Relaxed structures from a DFT study of an O vacancy near the interface of orthorhombic Hf0.5Zr0.5O2(100) on amorphous SiO2

They can include metastable forms and reference structures, such as a clean host or a free molecule. Learned potentials proposed many of the starting structures, and made any amorphous part.

A reaction's end (H2Hf25O173Si37Zr25), relaxed in r2SCAN:
262
Lattice="11.3069 0 0 0.0483 11.343 0 0 0 25.8547" pbc="T T T"
O 9.685 7.984 -0.002
O 11.187 10.268 0.039
O 6.73 1.059 0.161
O 2.873 6 0.168
O 4.943 7.644 0.226
O 7.262 8.835 0.245
O 9.305 1.874 0.282
O 0.341 6.774 0.315
O 4.873 4.107 0.405
O 2.448 10.914 0.383
Zr 9.109 4.117 0.948
Hf 1.089 4.967 0.947
Zr 2.422 1.843 0.957
Hf 3.553 9.284 1.052
Zr 11.291 8.601 1.191
Zr 4.644 5.832 1.3
Zr 6.832 10.686 1.279
Hf 10.464 0.61 1.445
Hf 5.912 2.772 1.363
Hf 8.228 7.396 1.396
O 8.799 10.737 1.741
O 4.25 1.591 1.782
O 10.914 3.681 1.831
O 6.597 6.191 1.853
O 1.859 8.441 1.879
O 7.69 3.318 2.433
O 2.027 3.415 2.44
O 5.312 10.089 2.409
O 0.937 1.092 2.476
O 8.897 5.608 2.582
O 9.906 7.927 2.558
O 6.485 1.023 2.747
O 3.209 5.588 2.673
O 4.16 7.919 2.658
O 11.038 10.235 2.695
O 0.7 6.125 2.935
O 5.288 4.028 3.006
O 7.479 8.681 2.958
O 9.786 1.616 3.118
O 3.006 10.727 3.052
Zr 4.596 0.513 3.629
Zr 0.262 2.855 3.626
Zr 2.422 7.334 3.625
Zr 7.061 5.118 3.654
Zr 9.269 9.7 3.728
Hf 7.948 1.815 4.028
Hf 3.428 4.083 4.028
Hf 10.305 6.304 4.017
Hf 5.646 8.599 3.965
Hf 1.253 10.889 3.999
O 3.487 1.99 4.467
O 10.328 4.24 4.519
O 5.819 6.536 4.464
O 1.238 8.797 4.501
O 8.085 11.102 4.525
O 5.061 10.345 5.044
O 0.504 1.293 5.065
O 7.295 3.561 5.067
O 2.751 5.822 5.133
O 9.571 8.097 5.057
O 1.676 3.565 5.236
O 8.469 5.835 5.221
O 6.179 1.301 5.337
O 3.942 8.091 5.266
O 10.714 10.392 5.289
O 4.683 4.258 5.719
O 0.179 6.525 5.722
O 6.961 8.817 5.673
O 2.46 11.086 5.744
O 9.163 2.014 5.774
Zr 2.305 1.813 6.306
Zr 9.109 4.09 6.308
Zr 4.577 6.355 6.288
Zr 0.076 8.639 6.286
Zr 6.856 10.896 6.298
Hf 10.37 0.641 6.64
Hf 8.125 7.435 6.594
Hf 3.646 9.686 6.628
Hf 5.859 2.884 6.67
Hf 1.365 5.146 6.666
O 6.433 6.238 7.107
O 1.931 8.547 7.127
O 4.137 1.737 7.192
O 10.952 3.979 7.178
O 8.689 10.834 7.168
O 9.893 7.967 7.646
O 0.834 1.145 7.668
O 7.627 3.443 7.73
O 3.151 5.664 7.706
O 5.404 10.243 7.678
O 8.784 5.701 7.848
O 1.995 3.407 7.935
O 4.283 7.989 7.874
O 11.045 10.234 7.861
O 6.525 1.172 7.979
O 7.513 8.565 8.329
O 9.768 1.762 8.448
O 5.241 3.963 8.424
O 0.756 6.282 8.35
O 3.054 10.811 8.405
Zr 6.944 5.239 8.925
Zr 2.511 7.448 8.896
Zr 9.21 9.755 8.91
Zr 4.751 0.638 8.977
Zr 0.182 2.906 8.978
Hf 10.212 6.443 9.187
Hf 1.21 10.866 9.194
Hf 3.422 4.075 9.343
Hf 5.705 8.712 9.305
Hf 7.922 1.954 9.355
O 5.683 6.615 9.69
O 1.225 8.805 9.658
O 10.309 4.385 9.825
O 8.234 11.292 9.92
O 3.501 1.975 9.967
O 0.574 1.235 10.244
O 9.628 8.173 10.238
O 2.726 5.843 10.267
O 5.147 10.466 10.288
O 7.288 3.732 10.425
O 8.415 6.014 10.416
O 10.705 10.402 10.409
O 6.164 1.48 10.638
O 1.606 3.56 10.6
O 3.902 8.216 10.566
O 7.048 8.97 10.934
O 0.03 6.588 11.028
O 4.647 4.301 11.059
O 9.137 2.235 11.153
O 2.262 10.874 11.178
Zr 2.249 1.595 11.535
Zr 9.031 4.318 11.516
Zr 4.448 6.407 11.475
Zr 0.181 8.689 11.461
Hf 10.071 0.503 11.692
Zr 6.797 10.99 11.668
Hf 1.198 5.247 11.872
Hf 8.271 7.612 11.857
Hf 5.901 3.06 12.137
O 6.399 6.426 12.158
O 1.87 8.298 12.315
Hf 3.432 9.539 12.324
O 10.857 3.982 12.49
O 8.536 11.11 12.543
O 2.98 5.808 12.85
O 3.688 1.044 12.863
O 9.911 8.361 12.877
O 8.809 5.877 13.019
O 11.04 10.54 13.04
O 5.268 10.403 13.12
O 6.239 1.3 13.179
Si 0.176 2.629 13.192
O 1.865 3.175 13.199
O 7.453 3.879 13.224
O 4.624 7.772 13.197
O 7.311 8.337 13.539
O 4.519 3.448 13.593
Si 6.125 7.288 13.574
H 1.208 0.446 13.696
Si 4.934 0.535 13.789
O 0.75 5.899 13.757
H 1.821 0.735 14.005
Si 10.377 9.425 14.043
Si 7.827 5.208 14.157
O 2.811 9.847 14.212
Si 3.102 3.471 14.345
Si 2.225 6.111 14.332
O 6.504 6.079 14.628
O 11.059 2.531 14.732
O 0.347 8.793 14.794
O 2.776 4.828 15.159
O 2.519 7.42 15.209
Si 1.919 8.933 15.19
O 9.243 9.683 15.168
O 4.831 0.706 15.409
O 2.866 2.297 15.444
O 8.696 4.991 15.495
O 0.331 0.248 16.016
Si 11.046 1.742 16.131
Si 4.121 1.847 16.357
O 9.516 7.372 16.41
O 9.487 1.597 16.542
O 5.034 3.194 16.541
Si 9.235 8.96 16.637
Si 9.418 5.79 16.719
O 1.82 9.538 16.712
O 10.819 5.039 17.034
O 0.532 2.642 17.221
Si 0.575 10.465 17.18
O 7.487 3.092 17.304
O 7.807 9.153 17.436
O 10.486 9.64 17.435
Si 6.033 3.604 17.749
Si 8.695 2.178 17.819
O 3.69 1.399 17.861
Si 11.097 3.809 18.068
O 8.646 5.599 18.112
O 6.102 5.178 18.156
O 0.906 11.301 18.53
O 8.084 0.946 18.653
O 9.746 3.097 18.656
Si 7.086 8.922 18.901
O 5.567 2.756 19.044
Si 7.349 5.822 19.014
O 5.467 9.052 19.174
Si 4.262 1.847 19.333
O 0.682 4.308 19.297
O 7.33 7.392 19.324
O 1.265 6.887 19.677
O 7.781 9.981 19.908
Si 8.449 0.081 19.964
Si 0.318 10.935 19.991
O 4.72 0.529 20.125
O 0.534 9.355 20.113
O 10.072 11.253 20.069
Si 1.159 5.413 20.347
O 3.3 2.652 20.38
O 7.48 5.055 20.424
O 3.078 8.717 20.389
Si 1.547 8.214 20.571
Si 4.685 8.784 20.595
O 2.629 5.087 20.905
O 0.978 0.431 21.156
O 7.994 0.914 21.247
O 5.081 4.365 21.199
O 5.182 7.433 21.344
Si 3.571 3.9 21.419
O 0.185 5.492 21.648
Si 4.691 0.156 21.706
Si 6.584 4.616 21.694
O 5.056 9.927 21.688
O 1.102 7.899 22.102
O 7.212 3.258 22.278
O 3.266 0.422 22.362
Si 7.241 1.661 22.428
O 5.754 1.041 22.541
Si 1.695 0.648 22.57
O 6.502 5.77 22.831
Si 0.463 6.583 22.825
Si 5.459 7.013 22.888
O 3.377 3.662 23.018
O 1.395 2.128 23.158
O 4.087 6.661 23.652
O 10.41 6.752 23.676
O 6.162 8.216 23.742
O 1.241 10.915 23.685
O 8.09 1.39 23.785
O 1.616 6.167 23.865
Si 2.512 2.848 24.13
Si 2.822 6.924 24.664
O 3.312 1.73 24.965
O 2.655 8.458 25.155
Si 5.878 8.672 25.249
Si 7.926 1.896 25.285
Si 10.193 6.438 25.268
Si 1.142 11.098 25.271
O 1.874 3.583 25.485
O 10.685 4.788 25.525
O 7.435 3.399 25.644
O 5.204 10.097 25.633
O 0.595 1.223 25.795
O 8.641 5.895 25.814

A reaction's end (H2Hf25O173Si37Zr25), relaxed in r2SCAN:
262
Lattice="11.3069 0 0 0.0483 11.343 0 0 0 25.8547" pbc="T T T"
O 9.682 8.004 0.01
O 11.188 10.282 0.037
O 6.736 1.066 0.139
O 2.874 6.013 0.191
O 4.941 7.651 0.229
O 7.259 8.843 0.245
O 9.308 1.876 0.264
O 0.33 6.784 0.335
O 4.885 4.122 0.394
O 2.449 10.925 0.382
Zr 9.108 4.125 0.936
Hf 1.086 4.971 0.937
Zr 2.426 1.853 0.954
Hf 3.556 9.299 1.059
Zr 11.293 8.619 1.195
Hf 5.919 2.78 1.347
Zr 4.65 5.838 1.305
Zr 6.835 10.699 1.267
Hf 10.465 0.622 1.438
Hf 8.23 7.411 1.402
O 8.801 10.745 1.736
O 4.258 1.603 1.774
O 10.912 3.687 1.821
O 6.599 6.207 1.856
O 1.859 8.454 1.884
O 7.692 3.329 2.419
O 2.029 3.43 2.43
O 5.319 10.099 2.402
O 0.939 1.104 2.471
O 8.899 5.618 2.579
O 9.912 7.937 2.565
O 6.493 1.031 2.732
O 3.223 5.601 2.686
O 4.159 7.933 2.66
O 11.039 10.248 2.692
O 0.706 6.127 2.942
O 5.293 4.036 2.995
O 7.483 8.69 2.962
O 3.01 10.738 3.043
O 9.787 1.627 3.11
Zr 4.604 0.524 3.621
Zr 0.265 2.867 3.618
Zr 7.063 5.129 3.649
Zr 2.421 7.342 3.624
Zr 9.272 9.71 3.728
Hf 7.951 1.825 4.018
Hf 3.431 4.092 4.025
Hf 10.308 6.313 4.015
Hf 5.648 8.607 3.962
Hf 1.257 10.9 3.993
O 3.487 1.998 4.456
O 10.326 4.247 4.511
O 5.821 6.545 4.463
O 1.24 8.809 4.501
O 8.089 11.112 4.524
O 5.061 10.352 5.033
O 0.504 1.304 5.059
O 7.298 3.568 5.058
O 2.751 5.831 5.138
O 9.572 8.107 5.061
O 1.676 3.575 5.224
O 8.47 5.844 5.221
O 6.177 1.308 5.319
O 3.943 8.099 5.264
O 10.713 10.401 5.286
O 4.69 4.269 5.71
O 0.177 6.534 5.722
O 6.965 8.825 5.672
O 2.46 11.097 5.733
O 9.163 2.021 5.766
Zr 2.302 1.823 6.295
Zr 9.114 4.098 6.301
Zr 4.576 6.367 6.285
Zr 0.077 8.649 6.283
Zr 6.856 10.902 6.287
Hf 10.369 0.65 6.637
Hf 8.128 7.445 6.596
Hf 3.638 9.693 6.621
Hf 5.866 2.895 6.651
Hf 1.365 5.156 6.662
O 6.433 6.257 7.106
O 1.927 8.55 7.125
O 4.145 1.745 7.169
O 10.955 3.985 7.167
O 8.684 10.844 7.183
O 0.832 1.155 7.663
O 7.63 3.447 7.72
O 3.153 5.673 7.707
O 9.895 7.976 7.654
O 5.396 10.245 7.657
O 8.785 5.708 7.848
O 2.008 3.408 7.913
O 4.272 7.997 7.874
O 11.048 10.242 7.858
O 6.537 1.159 7.955
O 7.513 8.581 8.334
O 9.77 1.764 8.432
O 5.252 3.974 8.402
O 0.753 6.281 8.352
O 3.042 10.828 8.387
Zr 4.751 0.646 8.934
Zr 6.939 5.251 8.918
Zr 2.499 7.466 8.904
Zr 9.234 9.754 8.903
Zr 0.192 2.905 8.963
Hf 10.211 6.444 9.197
Hf 1.204 10.884 9.215
Hf 7.922 1.959 9.334
Hf 3.43 4.11 9.319
Hf 5.697 8.707 9.296
O 5.676 6.624 9.689
O 1.202 8.807 9.661
O 10.312 4.379 9.825
O 3.56 1.999 9.956
O 8.29 11.298 10.003
O 9.605 8.175 10.246
O 0.6 1.279 10.253
O 2.721 5.862 10.261
O 5.141 10.476 10.252
O 7.287 3.735 10.407
O 8.41 6.004 10.415
O 10.703 10.413 10.415
O 6.167 1.482 10.601
O 1.639 3.572 10.551
O 3.887 8.241 10.577
O 4.651 4.326 11.036
O 11.32 6.567 11.039
O 7 8.949 10.953
O 9.102 2.22 11.095
O 2.264 10.888 11.126
Zr 2.291 1.637 11.49
Zr 9.031 4.295 11.499
Zr 4.427 6.437 11.48
Zr 0.142 8.69 11.466
Hf 9.839 0.425 11.707
Zr 6.686 10.974 11.659
Hf 1.192 5.202 11.859
Hf 8.236 7.592 11.866
Hf 5.896 3.074 12.096
O 6.381 6.389 12.167
O 1.831 8.315 12.325
O 10.889 3.832 12.421
Hf 3.353 9.587 12.357
O 8.397 11.003 12.616
H 0.632 1.312 12.671
O 2.945 5.812 12.826
O 9.882 8.323 12.885
O 3.484 0.867 12.965
O 8.811 5.825 13.008
O 10.972 10.518 13.026
O 6.088 1.281 13.109
O 1.855 3.173 13.143
O 5.225 10.367 13.133
O 7.448 3.833 13.223
O 4.608 7.736 13.228
H 10.037 1.789 13.27
Si 0.097 2.582 13.337
O 4.459 3.363 13.513
Si 6.105 7.236 13.594
O 7.299 8.277 13.567
O 0.719 5.823 13.748
Si 4.834 0.494 13.805
Si 10.339 9.403 14.044
Si 7.83 5.164 14.156
O 2.749 9.843 14.249
Si 3.06 3.426 14.307
Si 2.195 6.071 14.318
O 6.499 6.014 14.633
O 0.307 8.776 14.801
O 0.119 2.635 14.921
O 2.788 4.796 15.122
O 2.467 7.38 15.198
Si 1.875 8.895 15.206
O 9.212 9.653 15.177
O 4.824 0.683 15.423
O 2.863 2.278 15.438
O 8.717 4.965 15.487
O 0.396 0.237 16.053
Si 11.181 1.75 16.235
Si 4.114 1.84 16.354
O 9.544 7.34 16.42
O 9.582 1.665 16.513
O 5.042 3.178 16.527
Si 9.23 8.926 16.642
Si 9.438 5.754 16.721
O 1.79 9.46 16.743
O 10.823 4.972 17.049
Si 0.576 10.426 17.203
O 7.498 3.057 17.268
O 0.592 2.587 17.419
O 7.8 9.109 17.435
O 10.466 9.634 17.442
Si 6.05 3.579 17.731
Si 8.723 2.166 17.787
O 3.685 1.401 17.863
Si 11.088 3.788 18.145
O 6.123 5.151 18.143
O 8.656 5.586 18.112
O 8.128 0.895 18.579
O 0.913 11.247 18.557
O 9.716 3.084 18.692
Si 7.084 8.903 18.904
O 5.585 2.736 19.031
Si 7.357 5.804 19.011
O 5.466 9.046 19.179
Si 4.267 1.848 19.329
O 7.32 7.373 19.331
O 0.631 4.335 19.375
O 1.265 6.906 19.715
Si 8.446 0.08 19.935
O 7.787 9.973 19.895
Si 0.307 10.93 20.021
O 4.717 0.532 20.127
O 10.066 11.268 20.098
O 0.499 9.352 20.187
O 3.309 2.665 20.371
O 7.49 5.045 20.425
Si 1.152 5.438 20.395
O 3.071 8.753 20.39
Si 1.552 8.231 20.607
Si 4.68 8.794 20.598
O 2.625 5.095 20.93
O 0.979 0.45 21.16
O 7.95 0.949 21.182
O 5.084 4.379 21.18
Si 3.578 3.907 21.416
O 5.158 7.438 21.35
Si 4.693 0.16 21.708
Si 6.583 4.622 21.691
O 0.182 5.52 21.694
O 5.064 9.932 21.691
O 1.153 7.907 22.148
O 7.199 3.266 22.289
O 3.268 0.427 22.364
Si 7.237 1.667 22.409
O 5.756 1.041 22.547
Si 1.7 0.661 22.572
O 6.497 5.779 22.826
Si 0.475 6.607 22.863
Si 5.45 7.017 22.891
O 3.4 3.661 23.016
O 1.405 2.142 23.158
O 4.083 6.661 23.665
O 10.415 6.797 23.695
O 6.155 8.22 23.743
O 1.242 10.927 23.684
O 8.102 1.388 23.758
O 1.612 6.163 23.907
Si 2.526 2.857 24.128
Si 2.826 6.932 24.683
O 3.321 1.739 24.967
O 2.653 8.467 25.165
Si 5.874 8.678 25.25
Si 7.933 1.899 25.26
Si 10.189 6.457 25.279
Si 1.144 11.11 25.27
O 1.883 3.594 25.479
O 10.682 4.803 25.514
O 7.444 3.404 25.622
O 5.201 10.104 25.63
O 0.599 1.237 25.792
O 8.64 5.911 25.817

A reaction's end (H2Hf25O173Si37Zr25), relaxed in HSE06:
262
Lattice="11.3069 0 0 0.0483 11.343 0 0 0 25.8547" pbc="T T T"
O 9.697 7.97 0.016
O 11.211 10.242 0.062
O 6.751 1.052 0.182
O 2.889 5.987 0.163
O 4.962 7.637 0.237
O 9.319 1.875 0.283
O 0.355 6.772 0.32
O 7.275 8.839 0.252
O 4.908 4.127 0.413
O 2.463 10.912 0.389
Zr 2.417 1.827 0.964
Zr 9.119 4.115 0.961
Hf 1.101 4.965 0.961
Hf 3.564 9.274 1.053
Zr 11.296 8.58 1.211
Zr 4.652 5.829 1.307
Zr 6.837 10.678 1.292
Hf 10.465 0.595 1.449
Hf 5.92 2.774 1.371
Hf 8.23 7.39 1.403
O 4.243 1.615 1.795
O 8.795 10.744 1.757
O 10.913 3.707 1.856
O 6.594 6.2 1.876
O 1.863 8.455 1.89
O 7.691 3.324 2.439
O 2.018 3.403 2.447
O 5.314 10.092 2.413
O 0.93 1.091 2.476
O 8.889 5.607 2.592
O 9.901 7.928 2.565
O 3.202 5.585 2.661
O 4.156 7.917 2.664
O 11.03 10.227 2.703
O 6.478 1.021 2.753
O 0.705 6.156 2.938
O 5.294 4.049 3.004
O 7.483 8.701 2.953
O 9.795 1.627 3.113
O 3.012 10.753 3.058
Zr 4.592 0.512 3.625
Zr 0.258 2.847 3.627
Zr 2.422 7.33 3.622
Zr 7.06 5.118 3.658
Zr 9.267 9.696 3.731
Hf 7.952 1.812 4.03
Hf 3.43 4.081 4.024
Hf 10.306 6.301 4.022
Hf 5.649 8.599 3.968
Hf 1.254 10.885 4.002
O 3.514 1.996 4.481
O 10.351 4.247 4.531
O 5.839 6.543 4.475
O 1.26 8.8 4.51
O 8.108 11.106 4.535
O 5.069 10.35 5.038
O 0.514 1.291 5.058
O 7.306 3.563 5.063
O 2.76 5.822 5.121
O 9.578 8.098 5.055
O 1.686 3.556 5.233
O 8.479 5.828 5.224
O 6.203 1.296 5.346
O 3.958 8.086 5.27
O 10.723 10.383 5.289
O 4.696 4.273 5.71
O 0.191 6.54 5.715
O 6.978 8.833 5.663
O 2.472 11.1 5.737
O 9.181 2.03 5.764
Zr 2.309 1.809 6.298
Zr 9.114 4.087 6.303
Zr 4.581 6.351 6.282
Zr 0.081 8.636 6.28
Zr 6.862 10.892 6.293
Hf 10.372 0.64 6.635
Hf 8.126 7.436 6.591
Hf 3.647 9.686 6.622
Hf 5.86 2.885 6.666
Hf 1.365 5.145 6.657
O 6.428 6.258 7.111
O 1.927 8.566 7.131
O 4.134 1.759 7.197
O 10.948 3.999 7.183
O 8.685 10.852 7.179
O 9.895 7.973 7.637
O 0.835 1.152 7.652
O 7.628 3.45 7.718
O 3.15 5.673 7.689
O 5.404 10.251 7.66
O 8.775 5.706 7.842
O 1.989 3.412 7.927
O 4.272 7.996 7.873
O 11.041 10.237 7.853
O 6.518 1.177 7.98
O 0.764 6.296 8.336
O 7.523 8.588 8.316
O 9.779 1.781 8.433
O 5.25 3.983 8.41
O 3.063 10.829 8.39
Zr 6.942 5.241 8.914
Zr 2.507 7.448 8.883
Zr 9.222 9.752 8.897
Zr 4.748 0.64 8.962
Zr 0.185 2.904 8.964
Hf 10.215 6.436 9.176
Hf 1.217 10.86 9.186
Hf 7.927 1.956 9.345
Hf 3.426 4.072 9.331
Hf 5.709 8.715 9.292
O 5.7 6.623 9.683
O 1.238 8.805 9.656
O 10.326 4.386 9.824
O 8.292 11.307 9.94
O 3.522 1.978 9.975
O 0.586 1.236 10.22
O 2.737 5.846 10.246
O 9.626 8.17 10.221
O 5.172 10.477 10.256
O 7.298 3.736 10.405
O 8.424 6.005 10.402
O 10.718 10.389 10.392
O 6.184 1.478 10.624
O 1.617 3.554 10.583
O 3.908 8.216 10.558
O 7.055 8.987 10.92
O 4.659 4.32 11.038
O 0.038 6.592 11.008
O 9.14 2.249 11.136
O 2.275 10.886 11.154
Zr 0.166 8.681 11.442
Zr 2.243 1.593 11.515
Zr 9.036 4.315 11.5
Zr 4.449 6.412 11.453
Hf 10.029 0.487 11.659
Zr 6.786 10.995 11.656
Hf 8.259 7.607 11.837
Hf 1.194 5.238 11.853
Hf 5.902 3.066 12.112
O 6.392 6.429 12.139
O 1.847 8.316 12.301
Hf 3.412 9.535 12.321
O 10.853 3.976 12.475
O 8.504 11.131 12.547
O 2.974 5.818 12.819
O 3.647 1.03 12.866
O 9.902 8.353 12.857
O 8.802 5.87 12.995
O 11.008 10.532 13.011
O 5.253 10.414 13.092
O 6.206 1.304 13.151
Si 0.164 2.616 13.172
O 1.854 3.165 13.183
O 7.451 3.881 13.202
O 4.619 7.766 13.176
O 7.301 8.331 13.519
O 4.503 3.436 13.554
Si 6.118 7.285 13.554
H 1.171 0.432 13.695
O 0.754 5.888 13.732
Si 4.908 0.539 13.77
H 1.782 0.726 14.005
Si 10.361 9.419 14.022
Si 7.82 5.21 14.134
O 2.805 9.835 14.21
Si 3.096 3.466 14.319
Si 2.225 6.11 14.305
O 6.496 6.075 14.603
O 11.041 2.514 14.71
O 0.334 8.802 14.774
O 2.784 4.829 15.124
O 2.497 7.414 15.194
Si 1.902 8.929 15.18
O 9.231 9.669 15.152
O 4.821 0.706 15.39
O 2.868 2.306 15.431
O 8.681 5.005 15.478
O 0.313 0.258 16.026
Si 11.028 1.75 16.12
Si 4.118 1.847 16.342
O 9.5 7.374 16.412
O 9.473 1.61 16.538
O 5.038 3.185 16.527
Si 9.221 8.96 16.627
Si 9.398 5.793 16.711
O 1.796 9.536 16.699
O 10.798 5.048 17.031
O 0.513 2.659 17.202
Si 0.558 10.465 17.176
O 7.475 3.082 17.318
O 7.797 9.157 17.427
O 10.47 9.642 17.421
Si 6.02 3.6 17.743
O 3.686 1.4 17.845
Si 8.691 2.179 17.824
Si 11.083 3.818 18.059
O 6.085 5.173 18.143
O 8.621 5.595 18.098
O 0.889 11.289 18.532
O 8.104 0.946 18.67
O 9.74 3.102 18.652
Si 7.078 8.923 18.892
O 5.542 2.761 19.036
Si 7.328 5.821 19
O 5.461 9.052 19.176
Si 4.245 1.847 19.32
O 0.665 4.311 19.292
O 7.315 7.391 19.302
O 1.263 6.874 19.679
O 7.775 9.977 19.898
Si 8.454 0.07 19.974
Si 0.316 10.916 19.996
O 4.7 0.534 20.118
O 0.543 9.34 20.1
O 10.071 11.222 20.091
Si 1.152 5.403 20.349
O 3.286 2.648 20.37
O 7.449 5.059 20.413
O 3.079 8.691 20.392
Si 1.547 8.198 20.569
Si 4.682 8.782 20.596
O 2.621 5.07 20.898
O 0.975 0.399 21.17
O 5.067 4.341 21.227
O 8.004 0.896 21.262
Si 3.553 3.883 21.421
O 5.193 7.445 21.355
Si 4.68 0.163 21.697
Si 6.574 4.609 21.691
O 0.189 5.486 21.656
O 5.037 9.934 21.681
O 1.086 7.895 22.095
O 7.219 3.252 22.259
O 3.263 0.434 22.365
Si 7.242 1.658 22.426
O 5.755 1.041 22.523
Si 1.69 0.628 22.582
O 6.503 5.766 22.825
Si 0.465 6.581 22.829
Si 5.47 7.015 22.893
O 3.334 3.641 23.014
O 1.371 2.098 23.179
O 4.101 6.663 23.659
O 10.418 6.737 23.69
O 1.255 10.892 23.7
O 8.076 1.396 23.793
O 6.174 8.21 23.753
O 1.628 6.184 23.863
Si 2.489 2.83 24.14
Si 2.838 6.92 24.668
O 3.299 1.728 24.98
O 2.681 8.448 25.168
Si 7.936 1.893 25.297
Si 10.205 6.43 25.283
Si 5.892 8.666 25.259
Si 1.154 11.079 25.284
O 1.864 3.565 25.501
O 10.691 4.788 25.548
O 5.221 10.087 25.649
O 7.45 3.392 25.663
O 0.599 1.199 25.805
O 8.655 5.886 25.834
